Computed properties of Rb2I3BrF2 (Amm2)

This crystal was modelled from CsI2F (P4/mmm; itself a constructed crystal) by replacing 25% of the I by Br in an ordered pattern, then replacing Cs by Rb, then rearranging the Br and I atoms into a pattern of space group Amm2.

Method
We optimised the atoms and lattice with plane-wave HSE06 in our DFT code, keeping the symmetry. For comparison we relaxed it with r2SCAN (our DFT code).

Computing times, on virtual CPUs of a shared AMD EPYC server
Method | k-points | One run
HSE06 (our DFT code) | 3×3×3 | 98 s on 4 CPUs
HSE06 (VASP) | 2×2×2 | not given
r2SCAN (our DFT code) | 3×3×3 | 1.9 min on 1 CPU
r2SCAN+SOC (our DFT code) | 3×3×3 | 1.9 min on 12 CPUs
PBE0-1/3+SOC (our DFT code) | 2×2×2 | 5.9 min on 6 CPUs
One run is the wall time to compute the 16-atom cell from scratch, at fixed geometry with those k-points, plus any analysis of its bands, orbitals and charges, which differs between methods. Semilocal runs correct the energies, forces and stresses of HSE06 (VASP) for a coarse k-mesh, and a single run's time leaves them out.

A machine-learned potential finds that this structure, once disturbed, distorts and gains at least 7 meV per atom. Spin-orbit coupling is left out of the properties listed below, though the crystal holds I. The formation energy's elemental references include the Br2 molecule and the I2 molecule.

Properties
Property | HSE06 | r2SCAN
Band gap (eV) | 2.03 | 1.09
Formation energy (eV/atom) | −1.404 | −1.535
Volume per atom (Å³) | 35.36 | 34.36
Harmonic-mean electron mass (m_e) | n/a | 0.408

In HSE06 the gap is direct in this ordered cell; the valence edge is mainly I p; the conduction edge is mainly I p and Br p. PBE0-1/3 typically makes a semiconductor's gap 1.1 eV too wide. The hybrid PBE0-1/3+SOC in our DFT code disagrees on the band gap, giving 3.18 eV.

Stability
At 0 K, PBEsol in our DFT code finds almost no stiffness against one strain. The machine-learned potential PET-MAD-S 1.6+D3(BJ) relaxes the crystal into a higher symmetry, or very nearly so. In HSE06 another ordering, of space group Pmm2, lies 31 meV/atom lower.

Structure
The crystal is orthorhombic (Amm2). Its primitive cell in extended XYZ format, in Å:
16
Lattice="0 -8.4662 0 8.4626 0 0 0 4.2331 7.8958" pbc="T T T"
F 6.347 2.117 7.855
F 2.116 -6.35 0.069
F 6.347 -2.117 7.727
F 2.116 -2.117 0.069
Br 6.347 -2.117 3.019
Br 6.347 -2.117 5.358
I 2.116 -6.35 2.641
I 6.347 -6.35 2.69
I 2.116 -2.117 2.631
I 2.116 2.117 5.349
I 6.347 2.117 5.414
I 2.116 -2.117 5.34
Rb 8.436 0.007 0.058
Rb 4.258 -4.24 0.058
Rb 4.258 0.007 0.058
Rb 8.436 -4.24 0.058